Mg2Al2O4Se (P-3m1)

Mg2Al2O4Se was modelled from Mg2Al2S4Se (P-3m1; itself a constructed crystal) by replacing S by O.

The geometry is from rVV10 (our DFT code, 420 eV cutoff) under symmetry constraints. Values from the hybrid HSE06+D3(BJ) (our DFT code) and r2SCAN+D3(BJ) (VASP) follow a separate relaxation.

Computing times, on virtual CPUs of a shared AMD EPYC server
Method | k-points | One run
rVV10 (our DFT code) | 12×12×3 | 20 s on 1 CPU
r2SCAN+D3(BJ) (VASP) | 12×12×3 | not given
HSE06+D3(BJ) (our DFT code) | 11×11×3 | 38 s on 4 CPUs
One run is the wall time to compute the 9-atom cell from scratch, at fixed geometry with those k-points, plus any analysis of its bands, orbitals and charges, which differs between methods.

HSE06+D3(BJ) (our DFT code): In tests on layered crystals, this functional made a layer's own lattice about 1% too small, and put the layers about 3% too close. HSE06+D3(BJ) tends to make a metal's bands too wide and its moments too large, so a GGA is often nearer to measurement. The density of states is a broadened average over interpolated bands, and can be 20% or more from the value at the Fermi level itself. The geometry comes from the rVV10 functional, which tends to make lattice constants too large, by up to about 3%.

The crystal is trigonal (P-3m1). Its primitive cell in fractional coordinates:
a, b, c = 3.337, 3.337, 11.528 Å; α, β, γ = 90°, 90°, 120°
Mg 0.3333 0.6667 0.1616
Mg 0.6667 0.3333 0.8384
Al 0.3333 0.6667 0.6043
Al 0.6667 0.3333 0.3957
O 0.3333 0.6667 0.4272
O 0.6667 0.3333 0.5728
O 0.3333 0.6667 0.7558
O 0.6667 0.3333 0.2442
Se 0 0 0

Formation energy (eV/atom): rVV10 gives −2.493, HSE06+D3(BJ) gives −2.496, r2SCAN+D3(BJ) gives −2.641
Volume per atom (Å³): rVV10 gives 12.35, HSE06+D3(BJ) gives 11.55, r2SCAN+D3(BJ) gives 11.74
Bulk modulus (GPa): rVV10 gives 119, HSE06+D3(BJ) gives 140, r2SCAN+D3(BJ) gives 138
Density of states at E_F (states/eV per atom): rVV10 gives 0.09, HSE06+D3(BJ) gives 0.08, r2SCAN+D3(BJ) gives 0.09

It has no band gap in rVV10, and the states at the Fermi level are mainly Se p. It has none in HSE06+D3(BJ) either.

At 0 K, rVV10 finds no imaginary vibration at the zone centre.